Relaxed structures from a DFT study of these cases:
- a Si vacancy with added 2 H near the interface of SiO2 on 4H-SiC(11-20)
- a Si vacancy near the interface of SiO2 on 4H-SiC(11-20)

They can include metastable forms and reference structures, such as a clean host or a free molecule. Learned potentials proposed many of the starting structures, and made any amorphous part.

A periodic cell (C80H4O57Si105), relaxed in r2SCAN:
246
Lattice="10.6618 0 0 0 10.0772 0 0.455 0.5969 26.1351" pbc="T T T"
C 8.098 2.114 0.522
Si 2.799 0.154 0.621
C 2.813 2.077 0.585
C 6.413 9.518 0.612
Si 8.113 0.21 0.713
Si 4.564 5.186 0.72
C 4.546 7.075 0.658
C 10.045 7.22 0.74
Si 6.337 7.622 0.66
Si 1.008 2.629 0.761
Si 6.323 2.722 0.767
C 0.925 4.527 0.779
C 6.329 4.594 0.816
Si 9.914 5.351 0.789
C 1.082 9.512 0.759
Si 1.171 7.667 0.888
Si 9.013 2.727 2.138
Si 5.442 0.147 2.161
Si 0.119 0.168 2.226
Si 3.688 2.665 2.185
C 3.677 4.549 2.24
C 7.264 7.104 2.22
Si 9.041 7.768 2.235
C 3.668 9.614 2.196
C 9.007 9.655 2.229
C 5.453 2.035 2.255
C 0.111 2.052 2.258
C 9.02 4.618 2.274
Si 1.904 5.158 2.291
Si 7.241 5.22 2.309
Si 3.713 7.709 2.251
C 1.976 7.029 2.373
C 2.785 2.055 3.741
C 8.125 2.084 3.721
C 6.351 9.611 3.725
Si 2.795 0.163 3.75
Si 8.121 0.19 3.761
Si 1.003 2.676 3.794
Si 6.342 2.676 3.782
C 1.01 4.557 3.823
C 6.342 4.567 3.813
Si 4.57 5.194 3.785
Si 9.904 5.209 3.815
C 4.606 7.094 3.776
C 9.91 7.11 3.786
Si 1.03 7.715 3.826
Si 6.374 7.726 3.765
C 1.021 9.605 3.767
Si 0.127 0.164 5.312
Si 5.458 0.158 5.287
C 0.118 2.055 5.327
C 5.453 2.051 5.313
Si 3.674 2.677 5.295
Si 9.006 2.687 5.295
C 3.68 4.568 5.322
C 9.013 4.574 5.347
Si 1.905 5.198 5.347
Si 7.235 5.199 5.338
C 7.249 7.096 5.31
Si 3.696 7.718 5.313
Si 9.02 7.726 5.321
C 3.682 9.607 5.296
C 9.007 9.618 5.303
C 1.917 7.094 5.353
Si 2.792 0.162 6.842
Si 8.121 0.164 6.846
C 2.779 2.056 6.835
C 8.115 2.06 6.836
C 4.584 7.093 6.846
Si 6.359 7.715 6.846
C 6.347 9.602 6.834
Si 1.004 2.683 6.868
Si 6.334 2.672 6.855
C 1.016 4.572 6.887
C 6.346 4.562 6.865
Si 4.572 5.198 6.861
Si 9.906 5.203 6.887
C 9.914 7.096 6.86
Si 1.027 7.725 6.876
C 1.014 9.613 6.856
C 5.427 2.034 8.384
C 10.772 2.067 8.412
Si 3.658 2.678 8.38
Si 8.995 2.674 8.392
C 3.679 4.569 8.398
C 9.013 4.566 8.442
Si 1.907 5.215 8.419
Si 7.236 5.187 8.398
C 1.924 7.109 8.409
C 7.257 7.081 8.377
Si 3.702 7.719 8.385
Si 9.028 7.72 8.391
C 3.675 9.606 8.386
C 9.012 9.604 8.383
Si 5.455 10.218 8.384
Si 10.783 10.251 8.397
C 8.074 2.016 9.89
C 2.759 2.067 9.916
Si 6.307 2.651 9.917
C 6.336 4.534 9.909
Si 4.572 5.195 9.939
C 4.604 7.086 9.908
C 9.953 7.119 9.921
Si 6.396 7.67 9.929
Si 1.049 7.757 9.942
C 6.346 9.573 9.93
C 1.002 9.651 9.948
Si 8.117 10.205 9.927
Si 2.784 10.253 9.927
Si 0.979 2.707 9.966
C 1.028 4.588 9.97
Si 9.947 5.254 9.965
Si 3.647 2.688 11.444
Si 8.807 2.76 11.438
Si 7.344 4.981 11.43
C 7.35 6.979 11.441
Si 3.722 7.72 11.432
C 5.424 2.054 11.484
C 10.669 2.18 11.521
C 3.675 4.568 11.483
Si 1.904 5.246 11.508
C 1.949 7.129 11.461
Si 9.094 7.659 11.491
C 3.675 9.614 11.464
C 9.009 9.575 11.474
Si 5.444 10.236 11.459
Si 10.744 10.296 11.486
C 2.689 2.083 12.922
C 4.675 7.035 12.896
Si 6.425 7.694 12.932
C 8.049 2.015 12.991
C 6.396 4.539 13.009
Si 4.619 5.161 13
Si 1.111 7.758 13.023
C 0.989 9.641 13.006
C 6.319 9.597 12.976
Si 8.088 10.205 12.992
Si 2.754 10.262 12.994
Si 6.31 2.664 13.053
Si 0.959 2.808 13.066
C 0.966 4.755 13.097
C 10.058 6.963 13.06
C 10.211 5.424 13.191
C 9.236 4.72 14.226
Si 9.022 2.806 14.318
Si 7.379 5.314 14.406
Si 3.893 7.691 14.396
Si 3.55 2.616 14.453
C 2.113 7.237 14.544
C 7.306 7.161 14.484
Si 9.073 7.688 14.518
C 3.733 9.534 14.475
C 9.016 9.543 14.459
Si 10.708 10.236 14.516
C 5.333 2.025 14.57
C 10.713 2.048 14.578
C 3.766 4.515 14.594
Si 2.037 5.367 14.625
Si 5.463 10.209 14.571
H 8.508 9.88 15.372
H 2.84 2.125 15.648
O 4.803 7.256 15.722
O 8.392 2.525 15.823
O 6.564 4.949 15.786
Si 10.088 5.346 15.843
O 3.102 9.498 15.817
O 6.226 9.46 15.826
O 5.474 2.674 15.883
O 1.03 5.07 15.869
O 9.744 6.944 15.856
O 0.597 9.502 15.869
O 10.935 2.453 15.991
Si 5.082 4.288 15.966
Si 6.338 7.812 15.959
Si 1.818 8.439 15.965
Si 9.593 2.878 16.878
O 9.556 4.497 17.125
O 1.694 7.62 17.34
O 4.493 4.655 17.414
O 6.978 7.469 17.414
O 9.488 2.143 18.277
Si 1.769 7.793 18.939
Si 7.206 8.096 18.905
Si 4.618 4.295 18.976
O 8.645 8.854 18.957
O 5.904 9.032 19.145
O 3.34 8.063 19.212
O 3.986 2.857 19.264
O 0.666 8.908 19.348
O 6.176 4.276 19.38
O 3.806 10.463 19.593
O 1.45 6.461 19.811
Si 4.452 9.034 19.849
Si 9.303 2.134 19.881
O 3.828 5.364 19.872
Si 9.869 9.216 19.978
O 7.243 7.05 20.131
Si 3.33 1.756 20.219
O 1.731 1.953 20.224
O 7.773 2.409 20.281
O 9.751 0.686 20.377
O 10.212 3.23 20.643
Si 6.891 3.682 20.706
Si 2.525 5.699 20.766
Si 1.018 2.973 21.259
O 1.821 4.373 21.343
O 7.766 4.855 21.367
O 9.748 8.448 21.386
O 4.619 8.66 21.413
Si 7.209 6.348 21.59
O 3.726 1.791 21.784
O 5.789 3.281 21.793
O 3.052 6.605 22.007
O 5.691 6.376 22.164
Si 4.434 7.375 22.38
Si 4.992 2.208 22.676
O 8.149 7.009 22.724
O 0.999 2.324 22.753
Si 9.008 8.371 22.812
O 5.903 0.926 22.979
O 7.997 9.584 23.128
Si 7.191 0.664 23.92
O 8.077 2.027 23.93
O 4.414 7.892 23.907
O 10.035 3.777 24.043
O 10.147 8.289 23.964
O 4.515 2.873 24.055
Si 0.853 3.137 24.145
O 2.219 4.024 24.331
O 7.586 4.561 24.436
Si 8.642 3.305 24.747
Si 3.626 3.663 25.126
Si 3.961 8.347 25.378
Si 10.303 8.978 25.409
O 6.473 10.467 25.377
O 4.312 5.089 25.532
Si 7.761 5.792 25.508
O 7.444 7.415 25.463
O 0.969 9.953 25.531
O 3.869 9.986 25.482
O 9.148 10.111 25.528
O 0.758 2.45 25.617
H 6.01 2.88 25.737
O 9.371 5.645 25.688
O 2.472 7.739 25.704
H 1.905 5.525 26.044

A periodic cell (C80H4O57Si105, charge -1, net moment 3 μB), relaxed in r2SCAN:
246
Lattice="10.6618 0 0 0 10.0772 0 0.455 0.5969 26.1351" pbc="T T T"
C 8.103 2.121 0.519
Si 2.804 0.161 0.619
C 2.82 2.084 0.583
C 6.419 9.525 0.612
Si 8.12 0.217 0.712
Si 4.57 5.193 0.718
C 4.551 7.083 0.652
C 10.049 7.228 0.733
Si 6.343 7.629 0.659
Si 1.015 2.638 0.765
Si 6.329 2.73 0.768
C 0.931 4.535 0.773
C 6.336 4.602 0.812
Si 9.92 5.357 0.786
C 1.086 9.519 0.752
Si 1.175 7.674 0.884
Si 9.02 2.735 2.14
Si 0.126 0.176 2.224
Si 5.448 0.155 2.162
Si 3.695 2.673 2.186
C 3.684 4.557 2.235
C 7.269 7.112 2.214
Si 3.718 7.716 2.248
Si 9.046 7.776 2.232
C 3.675 9.621 2.19
C 9.014 9.663 2.224
C 5.461 2.043 2.253
C 0.118 2.06 2.256
C 9.027 4.626 2.268
Si 1.91 5.166 2.288
Si 7.248 5.229 2.309
C 1.981 7.037 2.365
Si 2.801 0.17 3.749
C 2.794 2.063 3.736
C 8.134 2.093 3.718
C 6.357 9.62 3.719
Si 8.129 0.199 3.76
Si 1.012 2.684 3.796
Si 6.351 2.686 3.784
C 1.017 4.565 3.814
C 6.35 4.576 3.81
Si 4.577 5.202 3.784
Si 9.91 5.216 3.814
C 4.611 7.102 3.769
C 9.915 7.119 3.778
Si 1.036 7.722 3.824
Si 6.379 7.736 3.764
C 1.028 9.612 3.759
Si 0.135 0.171 5.312
Si 5.465 0.17 5.287
C 0.13 2.062 5.322
C 5.465 2.063 5.311
Si 3.685 2.685 5.297
Si 9.019 2.697 5.299
C 3.688 4.575 5.314
C 9.02 4.584 5.339
Si 1.912 5.204 5.345
Si 7.243 5.21 5.34
C 1.921 7.101 5.343
C 7.253 7.107 5.303
Si 3.699 7.725 5.311
Si 9.024 7.736 5.318
C 3.689 9.614 5.287
C 9.014 9.628 5.296
Si 2.799 0.168 6.841
Si 8.13 0.178 6.845
C 2.798 2.061 6.831
C 8.13 2.073 6.838
C 4.584 7.101 6.838
C 9.913 7.109 6.848
Si 6.358 7.729 6.844
C 1.021 9.616 6.847
C 6.353 9.618 6.826
Si 1.02 2.689 6.871
Si 6.351 2.69 6.86
C 1.026 4.576 6.871
C 6.355 4.578 6.864
Si 4.577 5.205 6.862
Si 9.915 5.211 6.885
Si 1.029 7.727 6.874
C 5.464 2.063 8.391
C 10.795 2.065 8.405
Si 3.682 2.683 8.384
Si 9.025 2.698 8.397
C 3.687 4.57 8.389
C 9.026 4.584 8.426
Si 1.909 5.205 8.43
Si 7.25 5.208 8.404
C 1.917 7.101 8.395
C 7.249 7.105 8.373
Si 3.689 7.72 8.38
Si 9.024 7.733 8.387
C 3.686 9.61 8.373
C 9.014 9.625 8.378
Si 5.46 10.247 8.379
Si 10.795 10.251 8.399
C 2.79 2.051 9.904
C 8.139 2.091 9.935
Si 6.353 2.687 9.943
C 6.36 4.572 9.924
Si 4.575 5.193 9.936
C 4.584 7.087 9.894
C 9.923 7.112 9.905
Si 1.037 7.716 9.944
Si 6.353 7.728 9.907
C 1.014 9.615 9.932
C 6.348 9.62 9.911
Si 2.788 10.235 9.924
Si 8.13 10.256 9.928
Si 1.014 2.697 9.97
C 1.028 4.576 9.951
Si 9.939 5.226 9.977
Si 3.678 2.662 11.442
C 7.258 7.105 11.422
Si 3.683 7.681 11.43
Si 9.032 7.713 11.436
C 5.457 2.05 11.473
C 10.785 2.083 11.525
Si 9.036 2.732 11.485
C 3.722 4.533 11.466
Si 7.247 5.214 11.459
C 1.918 7.056 11.456
C 3.674 9.576 11.452
C 9.01 9.603 11.451
Si 5.437 10.241 11.455
Si 10.784 10.256 11.484
C 9.063 4.674 11.58
Si 1.909 5.106 11.611
C 2.765 1.994 12.911
C 9.508 5.375 12.902
C 4.648 7.018 12.894
Si 6.373 7.734 12.94
C 8.091 2.04 12.963
Si 6.34 2.676 13.033
C 6.39 4.559 12.998
Si 4.614 5.138 12.995
C 9.864 6.907 12.951
Si 1.051 7.633 13.005
C 0.975 9.551 13.002
C 6.306 9.622 12.983
Si 2.751 10.194 12.992
Si 8.087 10.224 12.973
Si 1.095 2.843 13.066
C 9.113 4.697 14.232
Si 9.027 2.786 14.332
Si 3.581 2.585 14.431
Si 7.305 5.298 14.45
Si 3.851 7.654 14.395
C 9.002 9.533 14.43
Si 2.078 5.255 14.467
C 2.078 7.185 14.529
C 7.251 7.153 14.487
Si 9.01 7.678 14.467
C 3.725 9.497 14.486
Si 10.707 10.211 14.493
C 5.376 2.016 14.571
C 10.73 2.031 14.561
C 3.817 4.473 14.587
Si 5.449 10.206 14.577
H 8.502 9.867 15.349
H 2.884 2.094 15.635
O 0.994 5.019 15.678
Si 10.074 5.344 15.729
O 4.762 7.234 15.735
O 8.425 2.488 15.848
O 6.518 4.964 15.847
O 9.746 6.948 15.78
O 3.068 9.45 15.82
O 6.203 9.446 15.837
O 5.51 2.652 15.894
Si 1.778 8.386 15.94
O 0.568 9.465 15.857
O 0.311 2.398 15.99
Si 5.061 4.252 15.977
Si 6.294 7.798 15.956
Si 9.649 2.881 16.859
O 9.599 4.506 17.05
O 1.651 7.584 17.337
O 4.433 4.607 17.419
O 6.942 7.46 17.419
O 9.556 2.193 18.29
Si 1.738 7.78 18.925
Si 7.178 8.1 18.895
Si 4.589 4.284 18.977
O 8.618 8.859 18.953
O 5.875 9.037 19.144
O 3.314 8.042 19.204
O 4.006 2.832 19.3
O 0.646 8.908 19.341
O 6.148 4.31 19.384
O 3.75 10.441 19.605
O 1.417 6.467 19.831
Si 4.42 9.02 19.839
Si 9.303 2.15 19.873
O 3.784 5.342 19.876
Si 9.848 9.221 19.964
O 7.221 7.065 20.135
Si 3.315 1.744 20.236
O 1.72 1.972 20.238
O 7.763 2.432 20.238
O 9.724 0.69 20.367
O 10.188 3.226 20.693
Si 6.878 3.693 20.688
Si 2.495 5.701 20.775
Si 1.003 2.977 21.282
O 1.789 4.384 21.375
O 7.753 4.861 21.362
O 9.734 8.455 21.377
O 4.599 8.65 21.404
Si 7.196 6.355 21.586
O 3.719 1.774 21.8
O 5.789 3.27 21.782
O 3.038 6.602 22.016
O 5.68 6.373 22.167
Si 4.422 7.372 22.378
Si 4.992 2.206 22.675
O 8.139 7.015 22.72
O 1.005 2.312 22.771
Si 9.003 8.375 22.805
O 5.904 0.927 22.981
O 7.997 9.591 23.127
Si 7.195 0.67 23.921
O 8.078 2.035 23.926
O 4.412 7.898 23.903
O 10.041 3.78 24.044
O 10.145 8.295 23.956
O 4.522 2.881 24.051
Si 0.858 3.139 24.153
O 2.225 4.026 24.332
O 7.593 4.569 24.432
Si 8.645 3.311 24.748
Si 3.633 3.668 25.127
Si 3.964 8.354 25.376
Si 10.305 8.985 25.403
O 6.477 10.475 25.377
O 4.319 5.096 25.527
Si 7.767 5.799 25.506
O 7.449 7.422 25.459
O 0.971 9.96 25.523
O 3.872 9.993 25.476
O 9.151 10.119 25.522
O 0.762 2.455 25.625
H 6.017 2.891 25.736
O 9.377 5.654 25.682
O 2.474 7.747 25.697
H 1.911 5.53 26.038

A periodic cell (C80H4O57Si105), relaxed in r2SCAN:
246
Lattice="10.6618 0 0 0 10.0772 0 0.455 0.5969 26.1351" pbc="T T T"
C 8.102 2.113 0.521
Si 2.803 0.153 0.618
C 2.821 2.076 0.583
C 6.417 9.517 0.611
Si 8.118 0.209 0.71
Si 4.568 5.186 0.719
C 4.549 7.075 0.654
C 10.048 7.219 0.734
Si 6.341 7.621 0.657
Si 1.017 2.63 0.767
Si 6.328 2.722 0.767
C 0.931 4.527 0.784
C 6.334 4.594 0.815
Si 9.919 5.349 0.788
C 1.085 9.511 0.754
Si 1.173 7.666 0.885
Si 9.019 2.726 2.138
Si 5.446 0.146 2.159
Si 0.124 0.168 2.223
Si 3.695 2.665 2.184
C 3.682 4.549 2.241
C 7.268 7.104 2.216
Si 3.717 7.709 2.247
Si 9.044 7.768 2.23
C 3.673 9.613 2.192
C 9.012 9.655 2.226
C 5.46 2.035 2.255
C 0.118 2.052 2.261
C 9.026 4.617 2.274
Si 1.909 5.158 2.296
Si 7.247 5.22 2.308
C 1.98 7.029 2.37
Si 2.799 0.162 3.746
C 2.792 2.054 3.739
C 8.133 2.084 3.722
C 6.355 9.611 3.721
Si 8.126 0.191 3.757
Si 1.011 2.675 3.797
Si 6.35 2.678 3.782
C 1.015 4.557 3.831
C 6.348 4.568 3.814
Si 4.575 5.194 3.784
Si 9.908 5.208 3.816
C 4.609 7.094 3.772
C 9.913 7.11 3.781
Si 1.034 7.713 3.824
Si 6.377 7.727 3.761
C 1.026 9.604 3.763
Si 0.132 0.162 5.309
Si 5.463 0.161 5.282
C 0.128 2.053 5.329
C 5.463 2.054 5.314
Si 3.683 2.676 5.293
Si 9.017 2.689 5.297
C 3.686 4.566 5.322
C 9.019 4.576 5.347
Si 7.241 5.202 5.339
C 1.919 7.091 5.35
C 7.251 7.099 5.306
Si 3.697 7.716 5.308
Si 9.022 7.728 5.314
C 3.687 9.605 5.289
C 9.012 9.62 5.298
Si 1.911 5.196 5.359
Si 2.796 0.158 6.835
Si 8.126 0.169 6.84
C 2.794 2.052 6.833
C 8.127 2.064 6.842
C 4.582 7.091 6.841
Si 6.356 7.72 6.839
C 1.019 9.606 6.85
C 6.35 9.609 6.827
Si 1.017 2.679 6.87
Si 6.349 2.68 6.855
C 1.022 4.567 6.907
C 6.354 4.569 6.87
Si 4.575 5.197 6.86
Si 9.91 5.203 6.888
C 9.911 7.1 6.85
Si 1.026 7.716 6.872
C 5.458 2.053 8.391
C 10.791 2.059 8.411
Si 3.678 2.672 8.377
Si 9.018 2.688 8.394
C 3.683 4.559 8.397
C 9.028 4.574 8.438
Si 7.248 5.201 8.402
C 1.916 7.088 8.403
C 7.247 7.096 8.374
Si 3.689 7.711 8.375
Si 9.022 7.724 8.38
C 3.682 9.6 8.374
C 9.011 9.616 8.379
Si 5.457 10.237 8.372
Si 10.791 10.241 8.391
Si 1.912 5.194 8.463
C 2.786 2.04 9.904
C 8.127 2.077 9.935
Si 6.344 2.678 9.935
C 6.353 4.563 9.926
Si 4.573 5.185 9.927
C 4.582 7.08 9.896
C 9.922 7.099 9.904
Si 1.032 7.708 9.933
Si 6.352 7.72 9.901
C 1.012 9.601 9.927
C 6.343 9.611 9.911
Si 2.787 10.225 9.915
Si 8.123 10.243 9.919
Si 1.013 2.68 9.963
C 1.034 4.563 10.049
Si 9.932 5.215 9.988
Si 3.677 2.653 11.429
C 7.255 7.096 11.421
Si 3.695 7.687 11.427
Si 9.026 7.697 11.426
C 9 9.586 11.449
Si 5.438 10.235 11.45
C 5.449 2.045 11.474
C 10.758 2.041 11.496
Si 9.01 2.718 11.478
C 3.716 4.527 11.467
Si 7.237 5.208 11.451
C 1.924 7.076 11.459
C 3.675 9.576 11.451
Si 10.769 10.219 11.462
C 9.045 4.658 11.575
Si 1.956 5.17 11.687
C 2.748 1.987 12.905
C 9.493 5.353 12.888
C 9.866 6.891 12.938
C 4.651 7.018 12.895
Si 6.38 7.732 12.939
C 8.083 2.027 12.969
Si 1.03 2.667 13.007
Si 6.334 2.673 13.026
C 6.385 4.555 12.99
Si 4.629 5.135 12.979
Si 1.044 7.651 12.996
C 0.968 9.552 12.995
C 6.304 9.618 12.982
Si 2.753 10.179 12.986
Si 8.083 10.211 12.971
C 9.066 4.685 14.211
Si 9.003 2.786 14.339
Si 3.576 2.575 14.426
Si 7.28 5.299 14.445
Si 2.153 5.381 14.356
Si 3.873 7.683 14.394
C 8.999 9.519 14.429
C 2.092 7.231 14.527
C 7.255 7.152 14.489
Si 9.018 7.66 14.458
C 3.728 9.518 14.489
Si 10.697 10.192 14.488
C 5.367 2.023 14.56
C 10.721 2.026 14.553
C 3.79 4.471 14.552
Si 5.456 10.212 14.577
O 0.963 4.881 15.326
H 8.5 9.844 15.352
H 2.876 2.091 15.629
Si 10.092 5.314 15.638
O 9.806 6.92 15.737
O 4.766 7.249 15.731
O 6.477 4.972 15.832
O 3.076 9.467 15.821
O 6.21 9.455 15.832
O 8.455 2.501 15.873
O 5.482 2.664 15.88
O 0.574 9.472 15.852
O 0.347 2.354 15.963
Si 5.024 4.261 15.977
Si 6.302 7.806 15.965
Si 1.789 8.403 15.96
Si 9.71 2.872 16.86
O 9.743 4.503 17.005
O 1.652 7.574 17.333
O 4.391 4.611 17.41
O 6.953 7.462 17.415
O 9.624 2.211 18.294
Si 1.732 7.776 18.933
Si 7.172 8.103 18.902
O 8.611 8.861 18.95
Si 4.567 4.282 18.975
O 5.863 9.033 19.127
O 3.306 8.043 19.195
O 3.983 2.828 19.281
O 0.634 8.903 19.325
O 6.131 4.306 19.356
O 3.743 10.44 19.603
O 1.41 6.461 19.831
Si 4.414 9.018 19.838
Si 9.317 2.154 19.875
O 3.772 5.342 19.873
Si 9.841 9.218 19.966
O 7.211 7.066 20.134
Si 3.305 1.742 20.235
O 1.71 1.968 20.242
O 7.767 2.443 20.18
O 9.719 0.689 20.36
O 10.184 3.224 20.715
Si 6.874 3.69 20.659
Si 2.487 5.697 20.783
Si 1.002 2.971 21.296
O 7.746 4.857 21.337
O 1.787 4.379 21.382
O 9.73 8.453 21.376
O 4.599 8.643 21.399
Si 7.191 6.348 21.584
O 3.716 1.779 21.795
O 5.796 3.251 21.755
O 3.033 6.603 22.015
O 5.674 6.364 22.164
Si 4.42 7.367 22.379
Si 4.994 2.205 22.667
O 8.139 7.004 22.715
O 1.01 2.301 22.781
Si 8.998 8.367 22.806
O 5.899 0.922 22.981
O 7.989 9.58 23.128
Si 7.189 0.662 23.92
O 8.075 2.026 23.928
O 4.413 7.894 23.903
O 4.529 2.894 24.039
O 10.04 3.771 24.046
O 10.141 8.286 23.956
Si 0.857 3.13 24.161
O 2.222 4.019 24.339
O 7.591 4.561 24.433
Si 8.643 3.302 24.746
Si 3.635 3.663 25.123
Si 3.963 8.346 25.376
Si 10.304 8.976 25.402
O 6.474 10.467 25.378
O 4.316 5.091 25.532
Si 7.766 5.79 25.507
O 7.448 7.413 25.46
O 0.97 9.951 25.526
O 3.871 9.985 25.478
O 9.15 10.11 25.523
O 0.758 2.448 25.632
H 6.014 2.88 25.737
O 9.376 5.642 25.687
O 2.474 7.737 25.701
H 1.915 5.524 26.052

A periodic cell (C80H4O57Si105, charge -4), relaxed in r2SCAN:
246
Lattice="10.6618 0 0 0 10.0772 0 0.455 0.5969 26.1351" pbc="T T T"
C 8.1 2.107 0.505
Si 2.803 0.145 0.616
C 2.824 2.07 0.568
C 4.548 7.069 0.646
C 6.415 9.513 0.607
Si 8.117 0.202 0.71
Si 4.568 5.181 0.716
C 10.045 7.215 0.723
Si 6.34 7.617 0.66
C 1.082 9.506 0.74
Si 1.018 2.626 0.763
Si 6.326 2.717 0.764
C 0.93 4.523 0.759
C 6.335 4.59 0.799
Si 9.916 5.344 0.775
Si 1.17 7.662 0.882
Si 9.017 2.722 2.137
Si 5.445 0.14 2.162
Si 0.125 0.163 2.221
C 0.117 2.047 2.243
C 5.458 2.03 2.24
Si 3.692 2.66 2.185
C 3.68 4.544 2.222
C 9.024 4.613 2.243
C 7.266 7.1 2.204
Si 9.043 7.763 2.232
C 3.671 9.608 2.179
C 9.012 9.651 2.212
Si 1.906 5.154 2.285
Si 7.245 5.216 2.305
Si 3.717 7.705 2.251
C 1.978 7.025 2.355
Si 2.796 0.159 3.75
C 2.789 2.051 3.721
C 8.129 2.08 3.698
C 1.023 9.601 3.747
C 6.353 9.609 3.709
Si 8.125 0.187 3.761
Si 1.007 2.673 3.796
Si 6.346 2.674 3.783
C 1.012 4.554 3.798
C 6.344 4.565 3.793
Si 4.573 5.191 3.784
Si 9.904 5.205 3.8
C 4.607 7.091 3.759
C 9.911 7.108 3.763
Si 1.032 7.711 3.826
Si 6.376 7.725 3.768
Si 0.127 0.161 5.316
Si 5.46 0.16 5.294
C 0.122 2.052 5.307
C 5.458 2.052 5.296
Si 3.679 2.676 5.299
Si 9.01 2.689 5.297
C 3.682 4.566 5.297
C 9.012 4.574 5.296
Si 1.906 5.194 5.346
Si 7.238 5.199 5.34
C 1.917 7.091 5.331
C 7.248 7.097 5.293
Si 3.694 7.716 5.316
Si 9.021 7.726 5.323
C 3.684 9.605 5.276
C 9.008 9.618 5.281
Si 2.79 0.161 6.847
C 2.786 2.054 6.815
C 8.12 2.059 6.814
C 6.346 4.569 6.846
C 4.58 7.093 6.827
C 9.909 7.098 6.832
C 1.014 9.609 6.835
C 6.346 9.607 6.817
Si 8.124 0.167 6.853
Si 1.007 2.683 6.876
Si 6.345 2.682 6.864
C 1.014 4.568 6.85
Si 4.571 5.196 6.864
Si 9.901 5.2 6.862
Si 1.02 7.718 6.88
Si 6.357 7.717 6.858
C 9.027 4.578 8.348
C 5.447 2.056 8.373
C 10.781 2.059 8.39
Si 3.672 2.684 8.387
Si 9.003 2.698 8.403
C 3.667 4.569 8.364
Si 1.892 5.197 8.428
Si 7.254 5.193 8.415
C 1.91 7.097 8.385
C 7.247 7.094 8.367
Si 3.684 7.716 8.389
Si 9.026 7.714 8.412
C 3.677 9.606 8.361
C 9.01 9.604 8.361
Si 5.454 10.24 8.391
Si 10.78 10.245 8.409
C 8.104 2.038 9.893
C 2.78 2.053 9.891
Si 6.351 2.696 9.942
C 1.018 4.572 9.939
C 6.329 4.577 9.904
Si 4.58 5.192 9.924
C 4.584 7.09 9.883
C 9.914 7.094 9.913
Si 6.364 7.712 9.934
C 1.006 9.614 9.923
C 6.337 9.602 9.902
Si 2.778 10.24 9.93
Si 8.115 10.246 9.924
Si 0.998 2.699 9.976
Si 9.886 5.189 9.998
Si 1.012 7.715 9.956
C 8.933 4.519 11.322
Si 3.67 2.692 11.442
C 3.703 4.566 11.424
C 1.925 7.102 11.449
C 7.271 7.095 11.433
Si 3.684 7.701 11.432
C 3.678 9.595 11.44
C 8.991 9.623 11.428
C 5.446 2.062 11.464
C 10.768 2.085 11.503
Si 8.999 2.748 11.473
Si 1.891 5.198 11.538
Si 7.297 5.184 11.48
Si 9.072 7.694 11.524
Si 5.44 10.25 11.459
Si 10.765 10.268 11.494
C 2.745 2.024 12.902
C 4.641 7.031 12.891
Si 6.388 7.722 12.95
C 8.084 2.042 12.993
Si 6.348 2.698 13.037
C 6.363 4.568 13.022
Si 4.592 5.146 12.997
C 9.945 7.248 13.007
Si 1.001 7.716 13.004
C 1.016 9.63 13.005
C 6.301 9.623 12.98
Si 2.76 10.243 12.984
Si 8.092 10.232 12.986
Si 1.012 2.809 13.064
C 1.236 4.589 13.063
Si 3.564 2.615 14.414
Si 8.968 2.781 14.449
Si 3.837 7.675 14.382
Si 1.947 5.31 14.545
Si 7.331 5.277 14.511
C 2.067 7.211 14.517
C 7.258 7.16 14.491
Si 9.043 7.686 14.487
C 3.727 9.521 14.467
C 8.966 9.572 14.488
Si 10.679 10.233 14.492
C 5.357 2.043 14.563
C 10.728 2.046 14.565
C 3.733 4.507 14.6
C 8.931 4.55 14.611
Si 5.449 10.225 14.571
H 8.49 10.018 15.367
H 2.891 2.091 15.621
O 4.729 7.285 15.743
O 0.96 5.083 15.825
Si 9.987 5.296 15.837
O 3.045 9.49 15.793
O 6.182 9.462 15.846
O 5.527 2.725 15.867
Si 4.99 4.306 15.947
O 6.367 5.124 15.888
O 9.689 6.931 15.866
Si 6.285 7.803 15.92
Si 1.763 8.413 15.897
O 0.551 9.482 15.865
O 8.516 2.223 16.007
O 0.394 2.427 15.983
Si 9.736 2.821 16.903
O 9.7 4.418 17.265
O 1.678 7.649 17.338
O 4.326 4.576 17.422
O 6.889 7.508 17.439
O 9.764 2.06 18.339
Si 4.554 4.238 18.947
Si 1.731 7.789 18.912
Si 7.143 8.152 18.881
O 8.594 8.894 18.985
O 5.849 9.108 19.181
O 4.141 2.719 19.28
O 3.321 7.97 19.259
O 6.105 4.377 19.38
O 0.646 8.921 19.379
O 3.596 10.374 19.672
O 1.383 6.475 19.823
Si 9.334 2.119 19.862
O 3.681 5.184 19.918
Si 4.391 9.007 19.856
Si 9.837 9.225 19.982
O 7.775 2.469 20.111
O 7.173 7.125 20.146
Si 3.319 1.747 20.23
O 1.75 2.105 20.226
O 9.687 0.672 20.475
Si 6.893 3.71 20.617
O 10.146 3.199 20.761
Si 2.433 5.699 20.781
Si 0.975 3.015 21.308
O 7.756 4.881 21.31
O 9.727 8.41 21.378
O 4.607 8.649 21.427
O 1.661 4.464 21.476
Si 7.173 6.361 21.559
O 3.736 1.797 21.794
O 5.858 3.242 21.756
O 3.023 6.61 21.999
O 5.659 6.343 22.158
Si 4.412 7.357 22.373
Si 5.022 2.218 22.652
O 8.103 7.004 22.721
O 1.024 2.29 22.776
Si 8.987 8.352 22.798
O 5.905 0.922 22.98
O 7.991 9.578 23.119
Si 7.197 0.66 23.916
O 8.084 2.022 23.915
O 4.406 7.869 23.904
O 4.547 2.908 24.023
O 10.047 3.761 24.04
O 10.126 8.275 23.955
Si 0.867 3.122 24.152
O 2.234 4.01 24.327
O 7.6 4.555 24.421
Si 8.648 3.295 24.746
Si 3.645 3.656 25.12
Si 3.962 8.336 25.377
Si 10.297 8.969 25.401
O 6.476 10.466 25.367
O 4.319 5.089 25.518
Si 7.766 5.787 25.498
O 7.443 7.41 25.451
O 0.963 9.946 25.507
O 3.868 9.976 25.465
O 9.143 10.107 25.511
O 0.767 2.44 25.619
H 6.02 2.885 25.725
O 9.379 5.651 25.659
O 2.467 7.735 25.688
H 1.913 5.519 26.027
